Relaxed crystal structures

CuO (F-43m), relaxed in r2SCAN:
{"group": "F-43m", "cell": {"a": 4.479}, "sites": [["Cu", "4a", 0, 0, 0], ["O", "4c", 0.25, 0.25, 0.25]]}
